Relaxed structures from a DFT study of the Si adatom on Ir/Si-terminated MnP-type IrSi(010)

They can include metastable forms and reference structures, such as a clean host or a free molecule. Learned potentials proposed many of the starting structures, and made any amorphous part.

A slab (Ir48Si49), relaxed in r2SCAN with the first 32 atoms held:
97
Lattice="11.0834 6.2696 0 0 12.5393 0 0 0 23" pbc="T T F"
Si 1.006 2.739 6.5
Ir 2.779 4.422 6.5
Ir 0.008 4.983 6.5
Ir 5.549 4.983 6.5
Si 3.777 6.666 6.5
Si 9.318 6.666 6.5
Si 1.006 9.008 6.5
Si 6.547 9.008 6.5
Ir 2.779 10.691 6.5
Ir 8.32 10.691 6.5
Ir 0.008 11.252 6.5
Ir 5.549 11.252 6.5
Si 3.777 12.935 6.5
Si 9.318 12.935 6.5
Si 6.547 15.278 6.5
Ir 8.32 16.961 6.5
Ir 2.763 1.848 8.127
Si 4.536 3.531 8.127
Si 1.765 5.873 8.127
Si 7.307 5.873 8.127
Ir 5.534 7.557 8.127
Ir 11.076 7.557 8.127
Ir 2.763 8.117 8.127
Ir 8.305 8.117 8.127
Si 4.536 9.801 8.127
Si 10.078 9.801 8.127
Si 1.765 12.143 8.127
Si 7.307 12.143 8.127
Ir 5.534 13.826 8.127
Ir 11.076 13.826 8.127
Ir 8.305 14.387 8.127
Si 10.078 16.07 8.127
Ir 5.532 4.976 9.746
Ir 2.761 10.697 9.739
Ir 11.076 11.245 9.734
Si 0.996 2.754 9.772
Ir 2.759 4.43 9.764
Si 3.766 6.646 9.764
Si 9.316 6.652 9.771
Si 0.997 9.021 9.763
Si 6.541 9.031 9.768
Ir 8.305 10.705 9.755
Ir 5.534 11.246 9.753
Si 3.765 12.916 9.772
Si 9.311 12.921 9.767
Si 6.544 15.294 9.769
Ir 8.305 16.971 9.754
Ir 11.074 17.511 9.764
Ir 5.523 7.541 11.336
Ir 2.754 8.142 11.337
Ir 8.301 8.151 11.344
Ir 5.525 13.802 11.346
Ir 11.064 13.795 11.342
Ir 2.754 1.867 11.357
Si 4.522 3.555 11.39
Si 1.731 5.849 11.4
Si 7.283 5.859 11.386
Ir 11.071 7.535 11.361
Si 4.505 9.835 11.398
Si 10.067 9.849 11.402
Si 1.755 12.097 11.407
Si 7.301 12.122 11.402
Ir 8.297 14.414 11.354
Si 10.072 16.086 11.405
Si 0.986 2.758 13.002
Si 3.724 6.674 13.018
Si 9.308 6.65 12.992
Si 1.014 8.951 13.035
Si 6.533 9.027 12.986
Si 3.758 12.905 13.002
Si 9.331 12.934 13.026
Si 6.533 15.305 12.994
Ir 2.735 4.464 13.129
Ir 5.495 4.957 13.142
Ir 8.286 10.732 13.148
Ir 5.518 11.223 13.131
Ir 8.276 17.004 13.115
Ir 11.059 17.466 13.148
Ir 2.738 10.704 13.174
Ir 11.042 11.232 13.184
Ir 2.669 1.852 14.402
Ir 10.98 7.546 14.411
Ir 5.415 7.569 14.405
Ir 8.198 8.12 14.405
Ir 5.448 13.825 14.394
Ir 8.222 14.395 14.413
Si 7.242 6.024 14.529
Si 4.491 3.384 14.552
Si 1.719 5.901 14.629
Ir 2.67 8.134 14.579
Si 10.021 9.645 14.572
Si 4.509 9.679 14.556
Si 1.715 12.287 14.57
Si 7.266 12.293 14.562
Ir 11.011 13.852 14.604
Si 10.006 15.944 14.55
Si 1.443 7.437 16.452

A slab (Ir48Si49), relaxed in r2SCAN with the first 32 atoms held:
97
Lattice="11.0834 6.2696 0 0 12.5393 0 0 0 23" pbc="T T F"
Si 1.006 2.739 6.5
Ir 2.779 4.422 6.5
Ir 0.008 4.983 6.5
Ir 5.549 4.983 6.5
Si 3.777 6.666 6.5
Si 9.318 6.666 6.5
Si 1.006 9.008 6.5
Si 6.547 9.008 6.5
Ir 2.779 10.691 6.5
Ir 8.32 10.691 6.5
Ir 0.008 11.252 6.5
Ir 5.549 11.252 6.5
Si 3.777 12.935 6.5
Si 9.318 12.935 6.5
Si 6.547 15.278 6.5
Ir 8.32 16.961 6.5
Ir 2.763 1.848 8.127
Si 4.536 3.531 8.127
Si 1.765 5.873 8.127
Si 7.307 5.873 8.127
Ir 5.534 7.557 8.127
Ir 11.076 7.557 8.127
Ir 2.763 8.117 8.127
Ir 8.305 8.117 8.127
Si 4.536 9.801 8.127
Si 10.078 9.801 8.127
Si 1.765 12.143 8.127
Si 7.307 12.143 8.127
Ir 5.534 13.826 8.127
Ir 11.076 13.826 8.127
Ir 8.305 14.387 8.127
Si 10.078 16.07 8.127
Ir 2.76 4.429 9.747
Ir 8.304 10.699 9.735
Ir 11.073 17.517 9.739
Si 0.995 2.759 9.764
Ir 5.534 4.973 9.754
Si 3.772 6.651 9.77
Si 9.309 6.654 9.764
Si 0.993 9.028 9.772
Si 6.539 9.023 9.768
Ir 2.763 10.698 9.752
Ir 5.534 11.239 9.756
Ir 11.071 11.244 9.764
Si 3.77 12.913 9.769
Si 9.308 12.921 9.773
Si 6.544 15.292 9.771
Ir 8.303 16.973 9.765
Ir 2.752 1.864 11.336
Ir 11.066 7.533 11.338
Ir 2.754 8.143 11.347
Ir 8.292 8.149 11.342
Ir 5.529 13.794 11.344
Si 4.511 3.546 11.386
Si 1.75 5.85 11.391
Si 7.3 5.859 11.405
Ir 5.525 7.531 11.356
Si 4.528 9.824 11.403
Si 10.042 9.826 11.4
Si 1.734 12.108 11.399
Si 7.294 12.096 11.402
Ir 11.066 13.808 11.359
Ir 8.3 14.41 11.361
Si 10.067 16.118 11.409
Si 0.952 2.731 13.019
Si 3.76 6.641 12.996
Si 9.326 6.724 13.036
Si 0.986 9.04 13.005
Si 6.558 9.011 13.027
Si 3.76 12.92 12.989
Si 9.296 12.918 13.003
Si 6.535 15.295 12.992
Ir 2.722 4.449 13.142
Ir 5.503 4.942 13.115
Ir 2.745 10.723 13.138
Ir 11.045 11.212 13.129
Ir 8.286 17.019 13.147
Ir 8.269 10.714 13.184
Ir 5.512 11.213 13.151
Ir 11.049 17.512 13.177
Ir 2.641 1.839 14.409
Ir 5.449 7.551 14.416
Ir 2.675 8.12 14.397
Ir 5.426 13.826 14.407
Ir 10.979 13.823 14.404
Ir 8.206 14.399 14.412
Si 4.469 3.383 14.529
Si 1.717 6.022 14.553
Si 7.232 6.001 14.55
Ir 10.98 7.543 14.581
Ir 8.238 8.093 14.604
Si 4.493 9.653 14.564
Si 10.03 9.776 14.631
Si 1.735 12.268 14.56
Si 7.247 12.3 14.572
Si 10.025 15.928 14.571
Si 9.753 8.24 16.453

A slab (Ir48Si49), relaxed in r2SCAN with the first 32 atoms held:
97
Lattice="11.0834 6.2696 0 0 12.5393 0 0 0 23" pbc="T T F"
Si 1.006 2.739 6.5
Ir 2.779 4.422 6.5
Ir 0.008 4.983 6.5
Ir 5.549 4.983 6.5
Si 3.777 6.666 6.5
Si 9.318 6.666 6.5
Si 1.006 9.008 6.5
Si 6.547 9.008 6.5
Ir 2.779 10.691 6.5
Ir 8.32 10.691 6.5
Ir 0.008 11.252 6.5
Ir 5.549 11.252 6.5
Si 3.777 12.935 6.5
Si 9.318 12.935 6.5
Si 6.547 15.278 6.5
Ir 8.32 16.961 6.5
Ir 2.763 1.848 8.127
Si 4.536 3.531 8.127
Si 1.765 5.873 8.127
Si 7.307 5.873 8.127
Ir 5.534 7.557 8.127
Ir 11.076 7.557 8.127
Ir 2.763 8.117 8.127
Ir 8.305 8.117 8.127
Si 4.536 9.801 8.127
Si 10.078 9.801 8.127
Si 1.765 12.143 8.127
Si 7.307 12.143 8.127
Ir 5.534 13.826 8.127
Ir 11.076 13.826 8.127
Ir 8.305 14.387 8.127
Si 10.078 16.07 8.127
Ir 5.535 4.965 9.728
Si 3.778 6.635 9.737
Si 6.541 9.041 9.75
Ir 2.761 10.717 9.727
Si 1.007 2.746 9.779
Ir 2.761 4.434 9.796
Si 9.313 6.641 9.77
Si 0.984 9.035 9.758
Ir 8.304 10.699 9.754
Ir 11.072 11.241 9.756
Ir 5.532 11.253 9.752
Si 3.763 12.931 9.786
Si 9.313 12.924 9.778
Si 6.538 15.288 9.776
Ir 8.305 16.964 9.757
Ir 11.075 17.509 9.766
Ir 2.76 8.188 11.241
Ir 5.521 7.527 11.292
Ir 8.289 8.126 11.337
Ir 2.765 1.868 11.407
Si 4.545 3.578 11.424
Si 7.268 5.83 11.397
Si 1.744 5.882 11.393
Ir 11.076 7.513 11.355
Si 10.052 9.814 11.391
Si 4.513 9.85 11.4
Si 1.769 12.07 11.442
Si 7.281 12.117 11.399
Ir 5.527 13.806 11.363
Ir 11.079 13.808 11.362
Ir 8.296 14.413 11.362
Si 10.078 16.079 11.411
Si 3.768 6.827 12.946
Si 1.005 2.769 12.978
Si 9.31 6.638 12.983
Si 6.486 8.956 13.008
Si 3.784 12.901 13.043
Si 9.306 12.902 13.001
Si 6.494 15.3 13.04
Ir 2.762 4.54 13.115
Si 1.091 8.941 13.092
Ir 8.254 10.712 13.131
Ir 11.04 11.198 13.144
Ir 8.273 16.989 13.149
Ir 11.059 17.462 13.147
Ir 5.491 4.945 13.197
Ir 5.487 11.163 13.203
Ir 2.738 10.671 13.27
Ir 2.656 1.871 14.399
Ir 10.981 7.556 14.383
Ir 8.179 8.116 14.387
Ir 8.218 14.38 14.394
Si 9.997 9.638 14.541
Ir 5.441 13.821 14.454
Ir 10.976 13.806 14.462
Si 1.581 5.94 14.614
Si 7.327 6.002 14.577
Si 4.506 9.595 14.612
Si 1.689 12.288 14.595
Si 7.245 12.285 14.551
Si 10.038 15.914 14.556
Ir 5.433 7.438 14.666
Ir 2.705 8 14.701
Si 4.469 3.375 14.801
Si 3.964 5.665 15.301
